Relaxed surfaces of Ca2Al2O5 (Ima2)

Miller indices refer to the conventional cell with roughly a = 14.4 Å, b = 5.4 Å, c = 5.2 Å. A slab's termination, or an adsorbate's site, needn't be the most stable one. Unless it was free, the lattice is the bulk crystal's, which may come from another functional.

A (110) slab (24 Al, 24 Ca and 60 O atoms), relaxed in r2SCAN with the first 46 atoms held:
108
Lattice="8.11 0 0 -3.3702 9.8981 0 0 0 30.1942" pbc="T T F"
O 3.729 1.175 12.138
Ca 2.363 3.587 12.149
O 2.043 6.124 12.138
Ca 0.677 8.536 12.149
Al 1.805 0.6 12.568
Al 0.12 5.549 12.568
Ca -0.46 2.626 12.987
O 6.355 4.831 12.998
Ca -2.145 7.575 12.987
O 4.669 9.78 12.998
O 1.695 1.949 13.873
O 0.861 4.426 13.897
O 0.01 6.898 13.873
O -0.824 9.375 13.897
O 3.584 3.887 14.098
O 1.899 8.836 14.098
Al 5.097 4.754 14.209
Al 3.412 9.703 14.209
Ca 4.017 1.389 14.43
Ca 2.332 6.338 14.43
O 6.327 1.508 14.523
O 4.642 6.457 14.523
Al 1.862 3.381 15.097
Al 0.177 8.33 15.097
O 5.893 4.121 15.671
O 4.208 9.07 15.671
Ca 1.371 0.488 15.764
Ca -0.314 5.437 15.764
Al 6.572 2.495 15.985
Al 4.887 7.444 15.985
O 0.19 2.732 16.096
O -1.495 7.681 16.096
O 2.868 2.349 16.321
O 2.017 4.82 16.297
O 1.183 7.298 16.321
O 0.332 9.769 16.297
O 5.529 1.788 17.196
Ca 4.163 4.2 17.207
O 3.844 6.737 17.196
Ca 2.478 9.149 17.207
Al 3.605 1.213 17.626
Al 1.92 6.162 17.626
Ca 1.341 3.239 18.045
Ca -0.345 8.188 18.045
O 1.73 0.495 18.056
O 0.045 5.444 18.056
O 2.566 9.155 7.631
O 4.228 4.105 7.732
Ca 4.576 6.347 7.936
Ca 5.782 2.544 8.045
Al 4.113 9.629 8.119
O -2.842 8.587 8.73
O -0.292 1.24 8.778
O -0.97 3.771 9.037
O -1.742 6.262 8.974
O -0.11 8.433 9.024
Al 1.445 9.137 9.027
O 1.694 3.116 9.119
Al 3.149 4.033 9.087
O 4.502 0.983 9.345
Ca 0.353 5.576 9.273
Ca 2.149 0.754 9.375
O 2.78 5.787 9.373
Al 0.092 2.766 10.037
Al -1.558 7.726 9.972
O 2.345 8.457 10.42
O 4.091 3.485 10.525
Ca 5.963 4.85 10.735
Al 3.01 6.806 10.831
Al 4.751 1.863 10.897
Ca 4.236 9.722 10.913
O 6.466 1.976 11.13
O 4.711 7.09 11.09
O -1.534 9.163 11.201
O 1.033 1.683 11.252
O 0.238 4.188 11.292
O -0.584 6.719 11.282
O 4.316 0.048 18.924
O 3.479 2.57 18.889
O 2.708 5.094 18.969
O 1.852 7.5 18.97
O 5.404 4.583 19.08
O 3.844 9.4 19.091
Al 0.576 0.395 19.339
Al -1.196 5.399 19.326
Ca 4.185 7.026 19.282
Ca 5.856 1.98 19.461
O -1.663 7.108 19.71
O 0.08 2.073 19.75
Al 3.681 3.992 20.158
Al 1.862 8.907 20.228
O -0.418 4.745 20.797
Ca 1.57 6.009 20.823
Ca 3.36 1.223 20.929
O -2.015 9.71 20.874
Al 0.423 3.167 21.13
O 2.091 3.56 21.078
O 5.477 0.467 21.198
O 4.72 2.96 21.182
Al -1.271 8.096 21.159
O 0.445 8.148 21.17
O 4.035 5.448 21.432
O 3.195 7.991 21.448
Ca 7.374 0.368 22.077
Al 4.363 6.959 22.071
Ca 6.008 4.124 22.297
O -0.452 2.553 22.492
O -2.186 7.403 22.537

A (010) slab (16 Al, 16 Ca and 40 O atoms), relaxed in r2SCAN:
72
Lattice="5.2281 0 0 0 14.372 0 0 0 25.8024" pbc="T T F"
O 1.149 7.24 7.812
O 1.149 14.318 7.812
O 0.623 10.779 8.095
O 2.81 2.018 8.507
O 2.81 5.168 8.507
Al 2.25 10.779 8.54
Ca 5.168 1.573 8.581
Ca 5.168 5.613 8.581
Ca 5.183 8.832 8.85
Ca 5.183 12.726 8.85
Al 2.431 0.231 8.967
Al 2.431 6.955 8.967
O 2.856 9.257 9.048
O 2.856 12.301 9.048
Al 2.424 3.593 9.167
O 0.641 3.593 9.484
O 3.992 0.144 9.985
O 3.992 7.042 9.985
O 1.399 0.223 10.413
O 1.399 6.963 10.413
O 3.227 3.593 10.756
Al 4.99 3.593 11.061
O 0.133 9.211 11.214
O 0.133 12.347 11.214
Ca 2.622 8.749 11.348
Ca 2.622 12.809 11.348
Al 0.011 7.218 11.54
Al 0.011 14.34 11.54
Ca 2.622 1.604 11.754
O 0.051 2.054 11.825
O 0.051 5.132 11.825
Ca 2.622 5.582 11.754
Al 5.026 10.779 11.937
O 3.266 10.779 12.296
O 3.855 7.337 12.75
O 3.855 14.221 12.75
O 1.241 7.337 13.052
O 1.241 14.221 13.052
O 0.652 10.779 13.507
Al 2.412 10.779 13.865
Ca 0.008 1.604 14.048
O 2.665 2.054 13.977
O 2.665 5.132 13.977
Ca 0.008 5.582 14.048
Al 2.625 7.218 14.263
Al 2.625 14.34 14.263
Ca 0.008 8.749 14.454
Ca 0.008 12.809 14.454
O 2.747 9.211 14.589
O 2.747 12.347 14.589
Al 2.376 3.593 14.741
O 0.613 3.593 15.046
O 4.013 0.223 15.389
O 4.013 6.963 15.389
O 1.378 0.144 15.817
O 1.378 7.042 15.817
O 3.255 3.593 16.318
Al 5.038 3.593 16.635
Al 5.045 0.231 16.835
Al 5.045 6.955 16.835
O 0.242 9.257 16.754
O 0.242 12.301 16.754
Ca 2.569 8.832 16.952
Ca 2.569 12.726 16.952
Ca 2.554 1.573 17.221
Ca 2.554 5.613 17.221
O 0.196 2.018 17.296
O 0.196 5.168 17.296
Al 4.864 10.779 17.263
O 3.237 10.779 17.708
O 3.763 7.24 17.99
O 3.763 14.318 17.99

A (110) slab (12 Al, 12 Ca and 30 O atoms), relaxed in r2SCAN with the first 23 atoms held:
54
Lattice="5.2281 0 0 2.614 7.6772 0 0 0 29.7753" pbc="T T F"
Ca 2.594 3.393 12.149
O 5.317 3.908 12.138
Al 5.242 1.902 12.568
Ca 2.594 0.411 12.987
O 2.703 7.572 12.998
O 1.315 2.242 13.897
O 3.929 2.233 13.873
O 2.703 4.645 14.098
Al 2.371 6.357 14.209
Ca 5.208 4.25 14.43
O 5.84 6.475 14.523
Al 2.627 2.853 15.097
O 3.226 6.907 15.671
Ca 5.208 1.455 15.764
Al 4.985 7.025 15.985
O 2.703 1.06 16.096
O 1.315 3.463 16.297
O 3.929 3.472 16.321
Ca 2.594 5.294 17.207
O 5.317 5.81 17.196
Al 5.242 3.804 17.626
Ca 2.594 2.313 18.045
O 5.317 1.797 18.056
Al 2.594 7.442 7.765
O 2.761 5.652 7.911
Ca 5.158 6.261 8.061
O 3.903 0.245 8.836
O 1.278 0.327 8.829
O 2.733 2.717 9.085
Al 2.386 4.406 9.123
Ca 5.173 2.332 9.409
O 5.831 4.561 9.397
Al 2.61 1.047 9.97
O 3.231 5.002 10.57
Ca 2.575 7.203 10.819
Al 4.985 5.104 10.925
O 5.313 6.809 11
O 1.294 1.564 11.195
O 3.934 1.562 11.228
O 3.934 4.13 18.893
O 6.54 4.142 18.892
O 2.743 6.619 19.032
Al 4.996 0.617 19.315
Ca 5.143 6.199 19.485
O 3.225 0.704 19.604
Al 2.605 4.641 20.135
O 0.624 1.107 20.823
O 2.667 3.013 20.996
Ca 5.182 3.47 20.994
Al 2.412 1.308 21.102
O 6.529 5.359 21.25
O 3.832 5.411 21.3
Ca 2.398 7.025 22.213
O 3.052 0.422 22.427

A (310) slab (12 Al, 12 Ca and 30 O atoms), relaxed in r2SCAN with the first 22 atoms held:
54
Lattice="5.2281 0 0 2.614 10.8324 0 0 0 25.7576" pbc="T T F"
O 5.317 1.574 10.777
Ca 2.594 1.123 11.028
O 3.929 9.911 11.078
O 6.543 9.93 11.095
Al 2.371 4.707 11.465
Ca 2.594 7.886 11.544
O 5.84 4.957 11.688
O 5.317 7.692 12.022
Al 0.013 0 12.094
O 2.703 3.141 12.167
O 3.226 5.875 12.501
Ca 5.208 2.946 12.644
Al 4.985 6.126 12.723
O 1.315 0.921 13.111
O 3.929 0.902 13.094
Ca 5.208 9.71 13.161
O 2.703 9.259 13.411
Al 2.627 2.022 13.887
O 5.317 5.617 14.362
Ca 2.594 5.166 14.613
O 1.315 3.122 14.663
O 3.929 3.141 14.68
O 2.543 6.031 7.31
Ca 2.419 3.988 7.851
O 0.678 0.882 8.061
Al 2.341 0.564 8.167
O 3.318 1.887 8.633
O 5.528 3.692 8.599
O 5.434 9.888 8.674
Al 2.624 6.741 8.83
Al 5.069 2.111 9.1
Ca 2.544 9.74 9.141
O 3.907 7.726 9.504
Ca 5.193 5.665 9.592
O 6.539 7.623 9.571
O 2.782 5.185 9.821
Al 5.239 8.772 10.313
Al 2.374 8.783 15.083
Ca 5.214 1.143 15.274
O 5.829 8.964 15.261
O 2.665 0.896 15.544
O 2.768 7.175 15.637
Al 5.229 3.948 15.849
Ca 5.199 6.921 16.241
O 3.237 9.876 16.177
Al 5.017 10.184 16.342
O 3.901 4.983 16.687
O 1.306 5.055 16.662
Ca 2.529 2.83 16.844
O 5.364 2.533 16.961
Al 2.622 6.068 17.19
O 5.541 9.859 17.932
O 2.57 7.239 18.391
Ca 2.424 9.346 18.353

A (211) slab (16 Al, 16 Ca and 40 O atoms), relaxed in r2SCAN with the first 26 atoms held:
72
Lattice="7.5189 0 0 -0.1242 8.109 0 0 0 27.5954" pbc="T T F"
Al 3.639 3.395 11.291
O 3.701 7.099 11.638
Al 0.459 3.135 11.787
O -0.059 7.364 11.777
Ca 5.62 0.546 12.315
O 7.238 4.638 12.289
Ca 2.051 0.461 12.478
O 3.916 4.442 12.663
O 0.986 2.347 13.295
O 1.865 6.237 13.288
Al -0.009 6.364 13.368
Al 3.75 6.364 13.368
O 5.624 6.502 13.426
O 3.603 0.126 14.169
O 5.806 1.872 14.204
Ca 5.62 4.18 14.215
Ca 2.051 4.094 14.378
O 0.156 8.039 14.544
Al 0.004 1.654 14.621
O 0.065 5.358 14.968
Al 4.342 1.394 15.117
O 3.825 5.623 15.106
O 3.603 2.897 15.618
Ca 1.86 6.914 15.645
Ca 5.81 6.829 15.808
O 0.28 2.701 15.993
O 5.402 5.42 7.508
O 2.438 4.479 7.736
Ca 5.405 7.669 7.823
Ca 1.705 7.291 8.003
O 7.215 3.281 8.139
Al 6.907 4.898 8.187
O 0.042 0.536 8.285
O 3.779 1.009 8.392
Al 3.897 5.015 8.426
Ca 1.728 2.505 8.609
O 3.53 6.587 9.086
Ca 5.652 2.193 9.204
O 0.052 6.074 9.236
O 4.528 4.105 9.876
O 5.559 8.029 10.03
O 1.877 0.138 10.142
Al 3.748 0.086 10.056
Al 0.029 0.166 10.108
O 7.191 1.858 10.908
O 1.919 3.564 10.875
Ca 1.734 5.888 10.9
Ca 5.642 5.869 11.037
O 3.958 1.68 11.238
O 4.841 0.579 16.627
O 5.755 4.491 16.658
Al 0.122 4.673 16.68
Al 3.901 4.665 16.761
O 2.008 4.779 16.79
O 7.383 6.532 17.368
Ca 1.993 2.369 17.452
O 2.213 0.022 17.617
Ca 5.919 2.359 17.623
O 4.146 6.25 18.032
Al 3.801 7.973 18.008
O 3.885 3.588 18.326
O 0.212 3.898 18.442
Al 0.596 7.684 18.544
O 0.103 1.213 18.813
Ca 6.146 5.427 19.127
Ca 2.125 5.126 19.161
O 4.26 0.967 19.286
Al 4.013 2.594 19.785
Al 0.203 2.689 19.772
O 0.602 6.566 19.86
O 2.072 2.903 20.136
O 5.876 3.087 20.139
